Relaxed surfaces of Pt4TlP2As4 (Cc)

Miller indices refer to the conventional cell with roughly a = 8.4 Å, b = 8.3 Å, c = 11.8 Å, beta = 89.8°. A slab's termination, or an adsorbate's site, needn't be the most stable one. Unless it was free, the lattice is the bulk crystal's, which may come from another functional.

A (110) slab (16 As, 8 P, 16 Pt and 4 Tl atoms), relaxed in RPBE with the first 22 atoms held:
44
Lattice="5.9935 0 0 -0.069 11.9585 0 0 0 24.943" pbc="T T F"
P 5.828 0.516 10.359
P 1.228 6.497 10.357
Tl 4.069 8.862 10.458
Pt 3.547 11.879 10.942
Pt 0.99 8.782 10.963
Pt 0.06 2.782 11.085
Pt 3.424 5.899 11.106
Tl 2.976 2.876 11.627
As 1.251 11.208 11.677
As 5.798 5.213 11.753
As 0.04 8.114 13.19
P 2.918 6.479 13.34
As 4.284 11.183 13.288
As 5.78 2.133 13.487
Pt 3.639 8.748 13.553
Pt 0.695 5.856 14.098
Pt 0.662 11.835 14.097
Pt 3.586 2.783 14.521
As 1.484 9.504 14.584
P 3.001 0.493 14.768
As 4.296 5.212 14.77
As 1.225 3.523 14.889
As 5.671 8.012 7.127
As 5.498 2.123 7.474
Pt 3.333 8.757 7.476
As 4.113 11.092 7.487
P 2.591 6.597 7.566
Pt 0.45 5.918 8.238
Pt 0.405 11.866 8.225
As 1.126 9.469 8.491
Pt 3.364 2.788 8.562
As 4.076 5.203 8.713
P 2.768 0.525 8.763
As 0.989 3.516 8.855
P 0.088 0.475 16.378
P 1.347 6.442 16.4
Tl 4.372 8.834 16.716
Pt 3.795 0.023 16.843
Pt 0.154 2.784 16.923
Pt 1.338 8.765 16.866
Pt 3.567 5.863 16.958
As 1.553 11.131 17.648
As 5.836 5.157 17.73
Tl 3 2.863 17.851

A (110) slab (16 As, 8 P, 16 Pt and 4 Tl atoms), relaxed in RPBE with the first 29 atoms held:
44
Lattice="5.9935 0 0 -0.069 11.9585 0 0 0 24.943" pbc="T T F"
As 5.671 8.012 5.877
As 5.498 2.123 6.224
Pt 3.333 8.757 6.226
As 4.113 11.092 6.237
P 2.591 6.597 6.316
Pt 0.45 5.918 6.988
Pt 0.405 11.866 6.975
As 1.126 9.469 7.241
Pt 3.364 2.788 7.312
P 2.768 0.525 7.513
As 4.076 5.203 7.463
As 0.989 3.516 7.605
P 5.828 0.516 9.109
P 1.228 6.497 9.107
Tl 4.069 8.862 9.208
Pt 0.99 8.782 9.713
Pt 3.547 11.879 9.692
Pt 0.06 2.782 9.835
Pt 3.424 5.899 9.856
Tl 2.976 2.876 10.377
As 1.251 11.208 10.427
As 5.798 5.213 10.503
As 0.04 8.114 11.94
As 4.284 11.183 12.038
P 2.918 6.479 12.09
As 5.78 2.133 12.237
Pt 3.639 8.748 12.303
Pt 0.695 5.856 12.848
Pt 0.662 11.835 12.847
Pt 3.615 2.773 13.34
As 1.499 9.506 13.285
P 2.978 0.527 13.457
As 4.315 5.179 13.484
As 1.281 3.53 13.616
P 0.074 0.488 15.114
P 1.365 6.451 15.136
Tl 4.378 8.839 15.446
Pt 3.774 0.047 15.547
Pt 0.158 2.799 15.638
Pt 1.345 8.778 15.58
Pt 3.585 5.855 15.674
As 1.549 11.14 16.362
As 5.848 5.163 16.453
Tl 2.982 2.865 16.635

A (110) slab with C added as an adsorbate (16 As, 1 C, 8 P, 16 Pt and 4 Tl atoms), relaxed in RPBE with the first 29 atoms held:
45
Lattice="5.9935 0 0 -0.069 11.9585 0 0 0 24.943" pbc="T T F"
Tl 3 2.863 5.842
As 5.836 5.157 5.963
As 1.553 11.131 6.045
Pt 3.567 5.863 6.735
Pt 3.795 0.023 6.85
Pt 0.154 2.784 6.77
Pt 1.338 8.765 6.826
Tl 4.372 8.834 6.977
P 0.088 0.475 7.315
P 1.347 6.442 7.293
As 1.225 3.523 8.804
P 3.001 0.493 8.925
As 4.296 5.212 8.923
As 1.484 9.504 9.109
Pt 3.586 2.783 9.172
Pt 0.695 5.856 9.595
Pt 0.662 11.835 9.596
Pt 3.639 8.748 10.14
As 5.78 2.133 10.206
P 2.918 6.479 10.353
As 4.284 11.183 10.405
As 0.04 8.114 10.503
As 5.798 5.213 11.94
As 1.251 11.208 12.016
Tl 2.976 2.876 12.066
Pt 0.06 2.782 12.608
Pt 3.424 5.899 12.587
Pt 0.99 8.782 12.73
Pt 3.547 11.879 12.751
P 1.247 6.505 13.242
P 5.811 0.549 13.286
Tl 4.082 8.875 13.266
As 0.978 3.516 14.83
P 2.807 0.513 14.927
As 3.963 5.289 15.014
Pt 3.349 2.813 15.138
As 1.252 9.535 15.145
Pt 0.501 5.917 15.382
Pt 0.408 11.88 15.432
C 2.501 6.329 15.969
As 5.485 2.12 16.201
Pt 3.397 8.77 16.168
As 4.118 11.135 16.37
As 5.865 8.041 16.54
P 2.218 7.184 17.458

A (110) slab with C added as an adsorbate (16 As, 1 C, 8 P, 16 Pt and 4 Tl atoms), relaxed in RPBE with the first 29 atoms held:
45
Lattice="5.9935 0 0 -0.069 11.9585 0 0 0 24.943" pbc="T T F"
As 5.671 8.012 5.877
As 5.498 2.123 6.224
Pt 3.333 8.757 6.226
As 4.113 11.092 6.237
P 2.591 6.597 6.316
Pt 0.45 5.918 6.988
Pt 0.405 11.866 6.975
As 1.126 9.469 7.241
Pt 3.364 2.788 7.312
P 2.768 0.525 7.513
As 4.076 5.203 7.463
As 0.989 3.516 7.605
P 5.828 0.516 9.109
P 1.228 6.497 9.107
Tl 4.069 8.862 9.208
Pt 0.99 8.782 9.713
Pt 3.547 11.879 9.692
Pt 0.06 2.782 9.835
Pt 3.424 5.899 9.856
Tl 2.976 2.876 10.377
As 1.251 11.208 10.427
As 5.798 5.213 10.503
As 0.04 8.114 11.94
As 4.284 11.183 12.038
P 2.918 6.479 12.09
As 5.78 2.133 12.237
Pt 3.639 8.748 12.303
Pt 0.695 5.856 12.848
Pt 0.662 11.835 12.847
As 1.517 9.534 13.24
Pt 3.628 2.777 13.382
P 2.982 0.535 13.455
As 1.278 3.51 13.633
As 4.315 5.203 13.594
P 1.4 6.675 14.952
P 0.06 0.412 15.083
Tl 4.417 8.934 15.445
Pt 3.768 0.085 15.565
Pt 0.03 2.665 15.598
Pt 1.429 8.897 15.562
Pt 3.289 5.528 15.86
C 1.198 5.632 16.317
As 1.541 11.207 16.448
Tl 2.727 2.639 16.821
As 5.559 4.799 16.833

A (110) slab with C added as an adsorbate (16 As, 1 C, 8 P, 16 Pt and 4 Tl atoms), relaxed in RPBE with the first 29 atoms held:
45
Lattice="5.9935 0 0 -0.069 11.9585 0 0 0 24.943" pbc="T T F"
As 5.671 8.012 5.877
As 5.498 2.123 6.224
Pt 3.333 8.757 6.226
As 4.113 11.092 6.237
P 2.591 6.597 6.316
Pt 0.45 5.918 6.988
Pt 0.405 11.866 6.975
As 1.126 9.469 7.241
Pt 3.364 2.788 7.312
P 2.768 0.525 7.513
As 4.076 5.203 7.463
As 0.989 3.516 7.605
P 5.828 0.516 9.109
P 1.228 6.497 9.107
Tl 4.069 8.862 9.208
Pt 0.99 8.782 9.713
Pt 3.547 11.879 9.692
Pt 0.06 2.782 9.835
Pt 3.424 5.899 9.856
Tl 2.976 2.876 10.377
As 1.251 11.208 10.427
As 5.798 5.213 10.503
As 0.04 8.114 11.94
As 4.284 11.183 12.038
P 2.918 6.479 12.09
As 5.78 2.133 12.237
Pt 3.639 8.748 12.303
Pt 0.695 5.856 12.848
Pt 0.662 11.835 12.847
Pt 3.577 2.789 13.236
P 2.933 0.582 13.309
As 4.331 5.15 13.43
As 1.516 9.496 13.365
As 1.266 3.531 13.638
P 5.864 0.43 14.996
P 1.566 6.385 15.145
Pt 3.524 0.312 15.523
Tl 4.574 8.598 15.472
Pt 3.767 5.679 15.696
Pt 1.55 8.709 15.697
Pt 0.673 2.527 15.852
C 1.207 0.416 16.162
As 0.138 4.904 16.406
Tl 3.492 2.953 16.948
As 2.001 10.854 16.965

A (110) slab (16 As, 8 P, 16 Pt and 4 Tl atoms), relaxed in RPBE with the first 29 atoms held:
44
Lattice="5.9935 0 0 -0.069 11.9585 0 0 0 24.943" pbc="T T F"
Tl 3 2.863 5.842
As 5.836 5.157 5.963
As 1.553 11.131 6.045
Pt 3.567 5.863 6.735
Pt 3.795 0.023 6.85
Pt 0.154 2.784 6.77
Pt 1.338 8.765 6.826
Tl 4.372 8.834 6.977
P 0.088 0.475 7.315
P 1.347 6.442 7.293
As 1.225 3.523 8.804
P 3.001 0.493 8.925
As 4.296 5.212 8.923
As 1.484 9.504 9.109
Pt 3.586 2.783 9.172
Pt 0.695 5.856 9.595
Pt 0.662 11.835 9.596
Pt 3.639 8.748 10.14
As 5.78 2.133 10.206
P 2.918 6.479 10.353
As 4.284 11.183 10.405
As 0.04 8.114 10.503
As 5.798 5.213 11.94
As 1.251 11.208 12.016
Tl 2.976 2.876 12.066
Pt 0.06 2.782 12.608
Pt 3.424 5.899 12.587
Pt 0.99 8.782 12.73
Pt 3.547 11.879 12.751
P 5.81 0.556 13.268
P 1.248 6.51 13.264
Tl 4.05 8.835 13.275
As 0.988 3.541 14.83
P 2.754 0.549 14.916
As 4.074 5.225 14.975
Pt 3.361 2.812 15.121
As 1.119 9.494 15.191
Pt 0.456 5.949 15.413
Pt 0.391 11.893 15.425
P 2.587 6.618 16.126
As 5.493 2.14 16.202
Pt 3.326 8.781 16.215
As 4.106 11.115 16.179
As 5.669 8.03 16.552

A (110) slab with CH3 added as an adsorbate (16 As, 1 C, 3 H, 8 P, 16 Pt and 4 Tl atoms), relaxed in RPBE with the first 29 atoms held:
48
Lattice="5.9935 0 0 -0.069 11.9585 0 0 0 24.943" pbc="T T F"
Tl 3 2.863 5.842
As 5.836 5.157 5.963
As 1.553 11.131 6.045
Pt 3.567 5.863 6.735
Pt 3.795 0.023 6.85
Pt 0.154 2.784 6.77
Pt 1.338 8.765 6.826
Tl 4.372 8.834 6.977
P 0.088 0.475 7.315
P 1.347 6.442 7.293
As 1.225 3.523 8.804
P 3.001 0.493 8.925
As 4.296 5.212 8.923
As 1.484 9.504 9.109
Pt 3.586 2.783 9.172
Pt 0.695 5.856 9.595
Pt 0.662 11.835 9.596
Pt 3.639 8.748 10.14
As 5.78 2.133 10.206
P 2.918 6.479 10.353
As 4.284 11.183 10.405
As 0.04 8.114 10.503
As 5.798 5.213 11.94
As 1.251 11.208 12.016
Tl 2.976 2.876 12.066
Pt 0.06 2.782 12.608
Pt 3.424 5.899 12.587
Pt 0.99 8.782 12.73
Pt 3.547 11.879 12.751
P 5.812 0.554 13.261
P 1.255 6.502 13.258
Tl 4.058 8.837 13.252
As 1.016 3.557 14.816
P 2.756 0.572 14.918
As 4.089 5.236 14.934
Pt 3.383 2.824 15.103
As 1.136 9.502 15.19
Pt 0.471 5.948 15.42
Pt 0.406 11.902 15.418
Pt 3.36 8.781 16.11
As 4.134 11.126 16.121
As 5.521 2.155 16.183
P 2.622 6.568 16.229
As 5.674 8.033 16.535
H 2.447 4.844 17.987
C 2.748 5.9 17.965
H 3.784 5.993 18.319
H 2.092 6.486 18.621

A (110) slab with CH3 added as an adsorbate (16 As, 1 C, 3 H, 8 P, 16 Pt and 4 Tl atoms), relaxed in RPBE with the first 29 atoms held:
48
Lattice="5.9935 0 0 -0.069 11.9585 0 0 0 24.943" pbc="T T F"
Tl 3 2.863 5.842
As 5.836 5.157 5.963
As 1.553 11.131 6.045
Pt 3.567 5.863 6.735
Pt 3.795 0.023 6.85
Pt 0.154 2.784 6.77
Pt 1.338 8.765 6.826
Tl 4.372 8.834 6.977
P 0.088 0.475 7.315
P 1.347 6.442 7.293
As 1.225 3.523 8.804
P 3.001 0.493 8.925
As 4.296 5.212 8.923
As 1.484 9.504 9.109
Pt 3.586 2.783 9.172
Pt 0.695 5.856 9.595
Pt 0.662 11.835 9.596
Pt 3.639 8.748 10.14
As 5.78 2.133 10.206
P 2.918 6.479 10.353
As 4.284 11.183 10.405
As 0.04 8.114 10.503
As 5.798 5.213 11.94
As 1.251 11.208 12.016
Tl 2.976 2.876 12.066
Pt 0.06 2.782 12.608
Pt 3.424 5.899 12.587
Pt 0.99 8.782 12.73
Pt 3.547 11.879 12.751
P 5.809 0.552 13.276
P 1.246 6.512 13.276
Tl 4.046 8.846 13.262
As 1.008 3.547 14.817
P 2.752 0.542 14.899
As 4.079 5.211 14.982
Pt 3.367 2.804 15.112
As 1.116 9.499 15.187
Pt 0.45 5.934 15.418
Pt 0.404 11.907 15.456
P 2.574 6.587 16.115
Pt 3.331 8.759 16.13
As 5.518 2.169 16.179
As 4.078 11.147 16.272
As 5.657 8.028 16.53
C 3.696 11.705 18.158
H 3.852 0.835 18.26
H 2.685 11.374 18.422
H 4.427 11.205 18.806
